Relaxed structures: P4/mmm PdHg(110) on P63/mmc Ru(10-10)

5 cells of PdHg(110) on 7 of Ru(10-10), with [1-10] along [0001]; the film is strained by −0.3% and −0.4% in the plane and +0.6% along its normal. The learned potential PET-MAD placed the film on the substrate, for up to three pairs of terminations. DFT then relaxed up to 6 Å on each side of the interface, with the rest of the substrate held and the rest of the film rigid, and the same atoms of each slab alone.

The strained slab of P4/mmm PdHg(110) alone (30 Hg and 30 Pd atoms), relaxed in r2SCAN+rVV10:
60
Lattice="0 4.2669 0 -18.8941 0 0 0 0 25.6" pbc="T T F"
Hg -16.984 3.196 7.279
Hg -13.205 3.196 7.279
Hg -9.426 3.196 7.279
Hg -5.647 3.196 7.279
Hg -1.869 3.196 7.279
Pd -18.873 1.063 7.619
Pd -15.095 1.063 7.619
Pd -11.316 1.063 7.619
Pd -7.537 1.063 7.619
Pd -3.758 1.063 7.619
Hg -16.984 1.063 9.598
Hg -13.205 1.063 9.598
Hg -9.426 1.063 9.598
Hg -5.647 1.063 9.598
Hg -1.868 1.063 9.598
Pd -18.873 3.197 9.589
Pd -15.094 3.197 9.589
Pd -11.315 3.197 9.589
Pd -7.537 3.197 9.589
Pd -3.758 3.197 9.589
Pd -18.872 1.063 11.707
Pd -15.093 1.063 11.707
Pd -11.314 1.063 11.707
Pd -7.535 1.063 11.707
Pd -3.756 1.063 11.707
Hg -16.982 3.197 11.73
Hg -13.203 3.197 11.73
Hg -9.425 3.197 11.73
Hg -5.646 3.197 11.73
Hg -1.867 3.197 11.73
Hg -16.981 1.064 13.873
Hg -13.202 1.064 13.873
Hg -9.423 1.064 13.873
Hg -5.644 1.064 13.873
Hg -1.865 1.064 13.873
Pd -18.87 3.197 13.867
Pd -15.091 3.197 13.867
Pd -11.312 3.197 13.867
Pd -7.533 3.197 13.867
Pd -3.755 3.197 13.867
Pd -18.874 1.064 16.017
Pd -15.095 1.064 16.017
Pd -11.316 1.064 16.017
Pd -7.537 1.064 16.017
Pd -3.758 1.064 16.017
Hg -16.983 3.197 15.998
Hg -13.204 3.197 15.998
Hg -9.426 3.197 15.998
Hg -5.647 3.197 15.998
Hg -1.868 3.197 15.998
Pd -18.874 3.199 18.008
Pd -15.095 3.199 18.008
Pd -11.316 3.199 18.008
Pd -7.537 3.199 18.008
Pd -3.759 3.199 18.008
Hg -16.984 1.063 18.372
Hg -13.205 1.063 18.372
Hg -9.426 1.063 18.372
Hg -5.648 1.063 18.372
Hg -1.869 1.063 18.372
